Relaxed point defects in Ge3Sn7O20 (P2/c)

Each is one defect in a periodic cell, named by the atoms that it adds and removes. Nearby atoms may have rearranged, and its site needn't be the most stable one. Unless it was free, the lattice is the bulk crystal's, which may come from another functional.

One interstitial O atom (Ge24O161Sn56, charge -2), loosely relaxed in r2SCAN:
241
Lattice="0 11.2015 0 -0.0405 5.6007 -10.1642 -23.1651 0 -0.0922" pbc="T T T"
O -19.856 7.824 -9.981
O -19.644 10.624 -9.99
O -19.885 13.406 -9.972
O -19.65 16.234 -9.997
O -15.314 7.805 -9.931
O -10.541 7.793 -9.856
O -15.317 13.416 -9.95
O -5.947 7.826 -9.763
O -10.274 10.589 -9.83
O -1.03 10.623 -9.794
O -10.509 13.392 -9.819
O -5.935 13.441 -9.775
O -15.125 16.061 -9.804
O -10.274 16.231 -9.819
O -1.032 16.227 -9.796
O -15.146 10.502 -9.748
O -1.19 7.696 -9.613
O -5.775 10.481 -9.564
O -1.196 13.293 -9.612
O -5.783 16.089 -9.574
Sn -18.511 6.558 -9.117
Sn -20.959 9.362 -9.098
Sn -18.511 12.167 -9.121
Sn -20.96 14.965 -9.105
Sn -14.045 6.503 -8.969
Sn -9.193 6.582 -8.96
Ge -16.28 9.215 -9.026
Sn -11.671 9.374 -9.024
Ge -16.278 14.829 -9.041
Ge -0.036 6.428 -8.896
Ge -0.036 12.028 -8.897
Sn -9.2 12.126 -8.94
Sn -14.03 12.189 -8.936
Ge -6.954 14.817 -8.854
Sn -11.561 14.962 -8.887
Sn -4.722 6.556 -8.759
Ge -6.952 9.228 -8.831
Sn -2.278 9.362 -8.782
Sn -4.722 12.159 -8.767
Sn -2.276 14.962 -8.786
O -17.443 4.894 -8.309
O -22.042 7.693 -8.271
O -17.448 10.489 -8.308
O -22.053 13.299 -8.268
O -8.083 4.901 -8.128
O -22.206 5.024 -8.088
O -17.289 7.834 -8.107
O -12.751 7.805 -8.102
O -8.101 10.47 -8.084
O -22.203 10.628 -8.086
O -12.951 10.63 -8.065
O -17.284 13.433 -8.105
O -12.928 5.014 -8.032
O -12.701 13.403 -8.024
O -7.923 13.407 -7.956
O -3.588 5.023 -7.888
O -7.93 7.816 -7.928
O -3.365 7.812 -7.906
O -3.582 10.633 -7.884
O -3.38 13.425 -7.901
O -19.639 6.152 -7.457
O -19.637 11.757 -7.462
O -19.85 8.959 -7.439
O -15.3 8.962 -7.385
O -10.548 8.993 -7.415
O -19.849 14.559 -7.445
O -15.29 14.561 -7.402
O -10.302 6.147 -7.313
O -1.02 6.152 -7.256
O -5.888 8.905 -7.258
O -10.294 11.735 -7.265
O -1.021 11.751 -7.258
O -15.161 6.274 -7.243
O -15.142 11.89 -7.224
O -5.942 14.537 -7.227
O -10.451 14.57 -7.232
O -1.178 9.083 -7.073
O -1.185 14.687 -7.071
O -5.782 6.269 -7.028
O -5.777 11.88 -7.034
Sn -18.507 4.622 -6.582
Sn -20.949 7.419 -6.557
Sn -18.51 10.231 -6.577
Sn -20.952 13.017 -6.564
Ge -16.258 7.547 -6.473
Ge -16.274 13.165 -6.489
Sn -14.06 4.648 -6.365
Sn -9.14 4.67 -6.382
Ge -0.026 4.751 -6.357
Sn -11.589 7.451 -6.429
Sn -9.245 10.118 -6.368
Sn -14.054 10.24 -6.396
Ge -0.025 10.351 -6.354
Sn -11.582 13.011 -6.367
Ge -6.934 7.542 -6.291
Ge -6.959 13.139 -6.315
Sn -4.706 4.606 -6.229
Sn -2.263 7.415 -6.242
Sn -4.716 10.214 -6.229
Sn -2.264 13.014 -6.246
O -17.444 6.288 -5.767
O -17.44 11.896 -5.764
O -22.036 3.483 -5.733
O -22.034 9.085 -5.729
O -17.27 3.36 -5.577
O -12.972 6.216 -5.584
O -17.277 8.953 -5.581
O -22.201 11.758 -5.55
O -8.099 11.878 -5.593
O -12.694 3.399 -5.53
O -22.198 6.154 -5.548
O -8.092 6.311 -5.536
O -12.731 8.968 -5.523
O -7.758 9.055 -5.455
O -12.95 11.775 -5.527
O -3.365 3.346 -5.358
O -7.918 3.359 -5.41
O -3.571 6.14 -5.353
O -3.36 8.957 -5.367
O -3.574 11.749 -5.353
O -10.102 8.164 -5.154
O -19.636 5.023 -4.922
O -19.842 7.821 -4.897
O -19.65 10.645 -4.93
O -19.844 13.431 -4.906
O -15.284 13.435 -4.863
O -10.311 5.084 -4.765
O -15.291 7.828 -4.822
O -1.009 5.024 -4.714
O -5.9 7.824 -4.679
O -1.01 10.626 -4.714
O -10.345 10.7 -4.741
O -5.942 13.427 -4.684
O -10.482 13.455 -4.705
O -15.1 4.92 -4.641
O -15.112 10.489 -4.649
O -5.75 4.879 -4.496
O -1.174 7.693 -4.528
O -5.728 10.491 -4.472
O -1.174 13.294 -4.529
Ge -16.243 3.654 -3.951
Sn -20.947 3.76 -4.018
Sn -18.509 6.537 -4.036
Sn -20.935 9.365 -4.016
Sn -18.509 12.172 -4.031
Sn -11.603 3.812 -3.853
Sn -9.39 6.709 -3.871
Ge -16.303 9.231 -3.948
Sn -11.605 9.319 -3.855
Sn -9.156 12.169 -3.877
Ge -6.948 3.643 -3.772
Ge -0.016 6.428 -3.814
Sn -13.821 6.749 -3.796
Ge -6.914 9.224 -3.769
Ge -0.015 12.027 -3.814
Sn -14.033 12.175 -3.847
Sn -2.252 3.759 -3.703
Sn -4.692 6.543 -3.688
Sn -2.26 9.363 -3.704
Sn -4.691 12.163 -3.693
O -11.611 7.211 -3.621
O -17.495 10.499 -3.265
O -22.025 2.092 -3.189
O -17.445 4.88 -3.222
O -22.025 7.693 -3.19
O -8.088 4.895 -3.077
O -8.069 10.498 -3.06
O -17.256 2.23 -3.039
O -12.725 2.267 -3.008
O -22.189 5.023 -3.005
O -12.924 5.064 -2.955
O -17.32 7.821 -3.042
O -22.187 10.626 -3.006
O -12.805 10.756 -2.979
O -7.904 2.224 -2.853
O -7.919 7.827 -2.885
O -3.357 2.224 -2.817
O -3.559 5.026 -2.801
O -3.357 7.821 -2.822
O -3.555 10.636 -2.796
O -13.285 8.316 -2.541
O -19.83 3.345 -2.364
O -19.632 6.134 -2.37
O -19.838 8.96 -2.35
O -19.626 11.75 -2.367
O -15.285 3.364 -2.312
O -10.497 3.395 -2.189
O -1.001 6.152 -2.174
O -15.128 6.321 -2.169
O -10.468 9.019 -2.18
O -15.561 9.123 -2.222
O -10.228 11.79 -2.194
O -1 11.756 -2.172
O -5.917 3.353 -2.14
O -5.921 8.946 -2.142
O -15.096 11.884 -2.135
O -1.161 3.482 -1.989
O -10.116 6.196 -2.039
O -5.75 6.287 -1.957
O -1.162 9.085 -1.993
O -5.749 11.89 -1.957
Sn -20.931 1.811 -1.472
Sn -18.492 4.604 -1.488
Sn -20.933 7.414 -1.478
Sn -18.474 10.213 -1.491
Sn -11.616 1.797 -1.358
Ge -16.239 1.937 -1.413
Sn -11.628 7.449 -1.404
Ge -16.289 7.556 -1.419
Sn -13.951 10.087 -1.39
Sn -9.106 4.611 -1.334
Sn -14.066 4.667 -1.334
Ge -0.007 4.749 -1.271
Sn -9.132 10.245 -1.319
Ge -0.007 10.351 -1.274
Sn -2.247 1.813 -1.158
Ge -6.905 1.955 -1.229
Sn -2.246 7.418 -1.164
Ge -6.936 7.541 -1.239
Sn -4.687 4.623 -1.14
Sn -4.687 10.22 -1.143
O -17.416 0.675 -0.688
O -17.422 6.266 -0.688
O -22.01 3.484 -0.649
O -22.019 9.083 -0.649
O -12.904 0.519 -0.468
O -22.178 0.551 -0.463
O -8.036 0.68 -0.496
O -17.252 3.336 -0.491
O -12.744 3.367 -0.499
O -22.18 6.151 -0.466
O -12.892 6.156 -0.438
O -7.982 6.248 -0.445
O -17.345 8.891 -0.423
O -3.56 0.55 -0.261
O -7.89 3.337 -0.305
O -3.344 3.356 -0.279
O -3.557 6.151 -0.264
O -12.645 8.981 -0.314
O -7.892 8.956 -0.329
O -3.341 8.958 -0.283

One interstitial O atom (Ge24O161Sn56, charge -1, atomic moments summing to 0.9 μB), loosely relaxed in r2SCAN:
241
Lattice="0 11.2015 0 -0.0405 5.6007 -10.1642 -23.1651 0 -0.0922" pbc="T T T"
O -19.852 7.824 -9.978
O -19.647 10.621 -9.978
O -19.883 13.409 -9.968
O -19.647 16.23 -9.988
O -15.305 7.811 -9.925
O -15.312 13.412 -9.94
O -10.516 7.814 -9.836
O -5.947 7.835 -9.779
O -10.285 10.614 -9.831
O -1.028 10.629 -9.8
O -10.507 13.413 -9.832
O -5.939 13.446 -9.782
O -15.124 16.065 -9.77
O -10.278 16.244 -9.83
O -1.029 16.232 -9.801
O -15.14 10.492 -9.721
O -1.189 7.698 -9.616
O -5.775 10.498 -9.592
O -1.194 13.296 -9.615
O -5.784 16.104 -9.593
Sn -18.518 6.553 -9.111
Sn -20.962 9.358 -9.094
Sn -18.526 12.165 -9.103
Sn -20.963 14.963 -9.1
Ge -23.198 6.43 -8.99
Sn -14.046 6.522 -8.953
Sn -9.175 6.579 -8.962
Ge -16.29 9.216 -9.013
Sn -11.639 9.375 -8.971
Ge -23.198 12.03 -8.99
Sn -9.187 12.164 -8.968
Ge -16.287 14.822 -9.027
Ge -6.937 9.238 -8.865
Sn -14.04 12.176 -8.922
Ge -6.945 14.836 -8.868
Sn -11.569 14.979 -8.9
Sn -4.706 6.566 -8.78
Sn -2.268 9.366 -8.792
Sn -4.707 12.168 -8.784
Sn -2.268 14.966 -8.794
O -17.439 4.891 -8.294
O -22.04 7.693 -8.27
O -17.449 10.488 -8.292
O -22.051 13.3 -8.266
O -8.085 4.908 -8.138
O -22.203 5.027 -8.088
O -17.285 7.825 -8.103
O -12.727 7.802 -8.082
O -8.082 10.502 -8.137
O -22.203 10.629 -8.087
O -17.278 13.422 -8.094
O -12.92 5.025 -8.03
O -7.925 7.836 -7.95
O -12.934 10.631 -8.041
O -12.701 13.409 -8.04
O -7.922 13.43 -7.966
O -3.585 5.032 -7.905
O -3.37 7.828 -7.91
O -3.581 10.638 -7.903
O -3.378 13.434 -7.907
O -19.634 6.15 -7.448
O -19.846 8.954 -7.437
O -15.297 8.951 -7.379
O -19.639 11.755 -7.445
O -15.286 14.549 -7.394
O -19.844 14.554 -7.444
O -10.293 6.147 -7.314
O -1.019 6.155 -7.262
O -5.911 8.944 -7.258
O -10.513 8.984 -7.329
O -10.285 11.758 -7.298
O -1.02 11.754 -7.262
O -15.145 6.277 -7.224
O -15.127 11.885 -7.201
O -10.463 14.57 -7.246
O -5.94 14.559 -7.239
O -5.772 6.291 -7.053
O -1.178 9.09 -7.077
O -5.773 11.895 -7.055
O -1.182 14.693 -7.076
Sn -18.509 4.615 -6.571
Sn -20.947 7.419 -6.553
Sn -18.517 10.226 -6.566
Sn -20.954 13.023 -6.557
Ge -23.186 4.755 -6.45
Ge -16.272 7.544 -6.472
Ge -16.275 13.154 -6.474
Sn -14.059 4.632 -6.376
Sn -9.152 4.657 -6.398
Sn -11.596 7.414 -6.407
Sn -14.051 10.223 -6.384
Sn -9.176 10.199 -6.425
Ge -23.185 10.354 -6.449
Sn -11.592 13.007 -6.379
Sn -2.254 7.425 -6.252
Ge -6.921 7.561 -6.322
Sn -2.255 13.025 -6.254
Ge -6.937 13.16 -6.333
Sn -4.694 4.624 -6.242
Sn -4.698 10.228 -6.243
O -17.439 6.28 -5.756
O -17.437 11.888 -5.75
O -22.033 3.487 -5.731
O -22.031 9.086 -5.73
O -17.263 3.353 -5.567
O -8.058 6.29 -5.583
O -17.279 8.951 -5.573
O -8.082 11.897 -5.61
O -12.7 3.384 -5.528
O -22.196 6.157 -5.549
O -12.961 6.175 -5.542
O -12.702 8.973 -5.53
O -22.198 11.76 -5.549
O -12.924 11.754 -5.505
O -7.916 3.366 -5.416
O -3.365 3.356 -5.368
O -3.572 6.156 -5.366
O -7.837 9.013 -5.447
O -3.363 8.962 -5.372
O -3.573 11.76 -5.366
O -10.219 7.976 -4.964
O -19.636 5.023 -4.916
O -19.838 7.821 -4.894
O -19.645 10.639 -4.916
O -19.838 13.432 -4.901
O -10.314 5.092 -4.758
O -15.298 7.828 -4.829
O -10.282 10.691 -4.784
O -15.277 13.427 -4.849
O -1.008 5.031 -4.72
O -5.916 7.836 -4.694
O -1.008 10.631 -4.719
O -5.933 13.437 -4.699
O -10.476 13.451 -4.724
O -15.111 4.905 -4.643
O -15.114 10.482 -4.645
O -5.754 4.897 -4.512
O -1.173 7.697 -4.533
O -5.747 10.507 -4.504
O -1.172 13.298 -4.533
Sn -20.945 3.759 -4.012
Sn -18.513 6.536 -4.028
Sn -20.938 9.361 -4.013
Sn -18.514 12.166 -4.023
Ge -16.257 3.633 -3.934
Sn -11.606 3.798 -3.854
Sn -9.191 6.606 -3.868
Ge -16.308 9.228 -3.939
Sn -11.536 9.381 -3.903
Ge -23.177 12.03 -3.908
Sn -9.142 12.185 -3.883
Ge -6.922 3.643 -3.788
Ge -0.013 6.431 -3.816
Sn -13.976 6.627 -3.803
Ge -6.91 9.241 -3.787
Sn -14.033 12.155 -3.84
Sn -2.246 3.764 -3.712
Sn -4.682 6.562 -3.702
Sn -2.25 9.367 -3.713
Sn -4.683 12.17 -3.704
O -11.929 7.377 -3.489
O -22.021 2.092 -3.188
O -17.454 4.864 -3.218
O -22.023 7.694 -3.189
O -17.483 10.496 -3.246
O -8.077 4.902 -3.076
O -8.073 10.504 -3.071
O -17.252 2.214 -3.027
O -12.698 2.221 -3.002
O -22.186 5.026 -3.006
O -17.306 7.811 -3.034
O -22.184 10.628 -3.007
O -12.85 10.649 -2.983
O -7.9 2.241 -2.87
O -12.936 5.03 -2.942
O -7.9 7.846 -2.877
O -3.356 2.234 -2.824
O -3.559 5.035 -2.821
O -3.357 7.833 -2.827
O -3.56 10.639 -2.818
O -19.825 3.343 -2.36
O -19.629 6.134 -2.362
O -13.489 8.111 -2.436
O -19.831 8.955 -2.35
O -19.62 11.748 -2.356
O -15.27 3.337 -2.307
O -10.487 3.389 -2.193
O -5.915 3.364 -2.157
O -0.999 6.155 -2.179
O -10.495 9.02 -2.181
O -5.915 8.965 -2.157
O -15.54 9.106 -2.205
O -10.248 11.78 -2.221
O -0.998 11.757 -2.178
O -15.213 6.224 -2.139
O -10.185 6.185 -2.142
O -15.086 11.873 -2.12
O -1.159 3.489 -1.995
O -5.75 6.297 -1.975
O -1.16 9.091 -1.997
O -5.752 11.899 -1.975
Sn -20.93 1.814 -1.47
Sn -18.497 4.605 -1.476
Sn -20.932 7.416 -1.474
Sn -18.479 10.209 -1.481
Ge -16.242 1.932 -1.4
Ge -23.167 4.753 -1.366
Sn -11.638 7.44 -1.364
Ge -16.299 7.535 -1.395
Ge -23.167 10.354 -1.368
Sn -11.598 1.805 -1.333
Sn -14.062 4.634 -1.299
Sn -9.131 4.627 -1.332
Sn -13.982 10.125 -1.349
Sn -9.139 10.243 -1.332
Sn -2.235 1.824 -1.169
Ge -6.903 1.964 -1.245
Sn -4.672 4.631 -1.159
Sn -2.235 7.426 -1.172
Ge -6.91 7.561 -1.244
Sn -4.674 10.231 -1.157
O -17.406 0.669 -0.674
O -17.439 6.264 -0.662
O -22.009 3.485 -0.65
O -22.015 9.086 -0.649
O -12.898 0.527 -0.453
O -22.175 0.553 -0.464
O -8.049 0.695 -0.519
O -17.243 3.338 -0.485
O -12.714 3.364 -0.463
O -22.178 6.153 -0.466
O -8.018 6.278 -0.496
O -12.89 6.136 -0.414
O -17.336 8.893 -0.417
O -3.556 0.561 -0.281
O -7.888 3.357 -0.332
O -3.343 3.36 -0.287
O -3.554 6.161 -0.283
O -12.645 8.995 -0.344
O -7.89 8.966 -0.338
O -3.342 8.962 -0.289

One interstitial Ge atom (Ge25O160Sn56, charge +4), loosely relaxed in r2SCAN:
241
Lattice="0 11.2015 0 -0.0405 5.6007 -10.1642 -23.1651 0 -0.0922" pbc="T T T"
O -19.854 7.858 -9.986
O -19.646 10.638 -9.968
O -19.85 13.459 -9.985
O -15.295 7.865 -9.934
O -10.337 10.726 -9.945
O -15.305 13.465 -9.933
O -19.657 16.239 -9.95
O -10.34 16.3 -9.863
O -5.961 7.826 -9.778
O -10.5 7.85 -9.767
O -1.034 10.65 -9.804
O -5.972 13.426 -9.753
O -10.465 13.502 -9.755
O -1.029 16.247 -9.799
O -15.111 10.507 -9.721
O -15.139 16.104 -9.669
O -1.194 7.709 -9.61
O -5.796 10.521 -9.626
O -1.195 13.311 -9.606
O -5.793 16.12 -9.607
Sn -18.574 6.575 -9.09
Sn -20.985 9.375 -9.089
Sn -18.567 12.175 -9.092
Sn -20.992 14.968 -9.083
Sn -9.136 6.583 -8.953
Ge -16.318 9.261 -9.017
Sn -11.608 9.469 -8.985
Sn -9.117 12.187 -8.986
Ge -16.336 14.842 -8.987
Ge -0.036 6.441 -8.894
Sn -14.12 6.586 -8.895
Ge -6.901 9.244 -8.894
Ge -0.038 12.041 -8.894
Sn -14.102 12.182 -8.928
Ge -6.921 14.863 -8.865
Sn -11.631 15.07 -8.897
Sn -4.671 6.575 -8.789
Sn -2.247 9.368 -8.798
Sn -4.664 12.178 -8.792
Sn -2.255 14.977 -8.792
O -17.44 4.918 -8.253
O -22.045 7.71 -8.272
O -17.443 10.518 -8.272
O -22.046 13.309 -8.269
O -8.126 4.907 -8.159
O -8.097 10.504 -8.211
O -22.204 5.05 -8.076
O -17.27 7.825 -8.127
O -12.775 7.902 -8.124
O -22.208 10.646 -8.08
O -17.278 13.426 -8.102
O -12.74 13.451 -8.113
O -12.896 10.699 -8.016
O -3.59 5.04 -7.91
O -12.898 5.127 -7.933
O -7.935 7.868 -7.946
O -3.392 7.861 -7.894
O -3.579 10.64 -7.93
O -7.946 13.468 -7.945
O -3.386 13.461 -7.893
O -19.631 6.179 -7.407
O -19.841 8.958 -7.449
O -15.298 8.961 -7.401
O -10.279 11.724 -7.363
O -19.648 11.776 -7.424
O -15.294 14.541 -7.382
O -19.843 14.558 -7.443
O -10.306 6.155 -7.281
O -1.024 6.17 -7.261
O -10.491 9.007 -7.301
O -1.023 11.769 -7.26
O -5.963 9.008 -7.225
O -15.111 11.903 -7.173
O -10.546 14.586 -7.237
O -5.969 14.596 -7.224
O -15.063 6.323 -7.097
O -5.781 6.308 -7.075
O -1.189 9.108 -7.066
O -5.776 11.902 -7.086
O -1.183 14.711 -7.069
Sn -11.629 7.487 -6.555
Sn -18.56 10.245 -6.559
Sn -18.547 4.627 -6.549
Sn -20.979 7.445 -6.549
Ge -16.346 7.581 -6.504
Sn -9.093 10.229 -6.462
Sn -11.638 12.926 -6.489
Sn -20.979 13.045 -6.543
Ge -16.311 13.15 -6.461
Sn -14.068 4.565 -6.37
Sn -9.173 4.594 -6.436
Ge -0.027 4.777 -6.352
Ge -6.886 7.582 -6.362
Sn -14.067 10.219 -6.39
Ge -0.028 10.374 -6.353
Sn -2.247 7.442 -6.253
Sn -4.65 10.249 -6.258
Sn -2.238 13.05 -6.253
Ge -6.907 13.161 -6.35
Sn -4.674 4.636 -6.24
O -22.034 3.507 -5.729
O -8.085 6.244 -5.677
O -17.412 6.296 -5.719
O -22.033 9.107 -5.731
O -17.44 11.894 -5.721
O -17.259 3.373 -5.558
O -17.297 8.98 -5.571
O -8.063 11.872 -5.635
O -12.722 3.306 -5.536
O -22.196 6.169 -5.538
O -12.664 8.968 -5.512
O -12.896 11.704 -5.451
O -22.198 11.769 -5.538
O -7.966 3.349 -5.395
O -3.378 3.361 -5.352
O -3.59 6.178 -5.377
O -7.972 8.889 -5.383
O -3.389 8.953 -5.35
O -3.575 11.78 -5.38
O -12.816 6.221 -5.324
O -19.622 5.032 -4.878
O -19.839 7.854 -4.903
O -15.283 7.947 -4.922
O -19.631 10.64 -4.877
O -19.835 13.458 -4.902
O -10.206 10.559 -4.782
O -10.465 13.272 -4.816
O -15.276 13.451 -4.84
O -1.013 5.051 -4.718
O -10.558 7.574 -4.661
O -5.998 7.79 -4.663
O -15.145 10.505 -4.665
O -1.012 10.647 -4.719
O -5.947 13.419 -4.709
O -15.101 4.887 -4.64
O -10.429 4.982 -4.645
O -5.795 4.913 -4.526
O -1.176 7.711 -4.529
O -5.764 10.513 -4.546
O -1.174 13.312 -4.526
Sn -20.968 3.772 -4.004
Sn -18.553 6.576 -4.022
Sn -20.966 9.372 -4.004
Sn -18.55 12.18 -4.011
Sn -11.599 3.408 -3.859
Ge -16.318 3.607 -3.914
Ge -11.6 6.226 -3.858
Sn -8.801 6.61 -3.883
Ge -16.339 9.274 -3.938
Sn -11.598 9.5 -3.859
Sn -9.078 12.12 -3.881
Ge -6.88 3.607 -3.804
Ge -0.016 6.444 -3.812
Sn -14.397 6.61 -3.833
Ge -6.858 9.275 -3.779
Ge -0.016 12.042 -3.812
Sn -14.118 12.12 -3.836
Sn -2.23 3.773 -3.713
Sn -4.645 6.577 -3.696
Sn -2.232 9.373 -3.712
Sn -4.647 12.181 -3.706
O -22.025 2.109 -3.188
O -17.401 4.912 -3.19
O -22.023 7.711 -3.186
O -17.431 10.512 -3.169
O -8.095 4.887 -3.077
O -12.767 4.978 -3.071
O -12.641 7.572 -3.055
O -17.202 7.789 -3.053
O -17.252 2.217 -3.006
O -22.183 5.051 -2.996
O -8.051 10.505 -3.05
O -22.184 10.648 -2.996
O -12.733 2.071 -2.9
O -7.923 2.251 -2.876
O -12.989 10.559 -2.933
O -3.365 2.259 -2.813
O -3.574 5.034 -2.838
O -7.917 7.949 -2.794
O -3.361 7.856 -2.812
O -3.565 10.642 -2.838
O -19.818 3.359 -2.366
O -10.384 6.22 -2.393
O -19.806 8.951 -2.369
O -15.23 3.347 -2.324
O -19.61 6.176 -2.342
O -15.223 8.887 -2.336
O -10.304 11.703 -2.268
O -19.626 11.778 -2.338
O -10.473 3.305 -2.183
O -5.936 3.373 -2.161
O -1.003 6.169 -2.18
O -10.533 8.968 -2.205
O -1.002 11.769 -2.179
O -5.899 8.98 -2.146
O -15.136 11.871 -2.084
O -1.162 3.508 -1.989
O -15.116 6.245 -2.04
O -5.788 6.298 -2
O -1.163 9.108 -1.987
O -5.759 11.896 -1.997
Sn -20.959 1.847 -1.463
Sn -18.525 4.635 -1.476
Sn -20.95 7.441 -1.464
Sn -18.548 10.248 -1.458
Ge -16.291 1.957 -1.367
Ge -16.313 7.581 -1.354
Ge -6.886 1.951 -1.256
Sn -14.027 4.594 -1.282
Sn -9.13 4.565 -1.347
Ge -0.006 4.777 -1.272
Sn -14.105 10.227 -1.254
Sn -9.131 10.22 -1.327
Ge -0.005 10.374 -1.271
Sn -11.561 1.725 -1.226
Sn -2.218 1.845 -1.173
Sn -4.651 4.628 -1.169
Sn -2.218 7.446 -1.168
Sn -11.569 7.485 -1.162
Ge -6.853 7.581 -1.214
Sn -4.637 10.246 -1.158
O -22.007 9.107 -0.652
O -17.423 0.699 -0.633
O -22.013 3.508 -0.649
O -17.419 6.306 -0.643
O -8.137 6.323 -0.621
O -22.177 0.568 -0.458
O -8.088 0.703 -0.545
O -17.226 3.395 -0.495
O -12.65 3.384 -0.482
O -22.176 6.17 -0.457
O -17.233 9.008 -0.493
O -12.921 0.522 -0.356
O -12.893 6.155 -0.437
O -12.705 9.005 -0.418
O -3.552 0.577 -0.294
O -7.901 3.342 -0.336
O -3.353 3.359 -0.276
O -3.569 6.181 -0.312
O -7.899 8.964 -0.319
O -3.355 8.96 -0.27
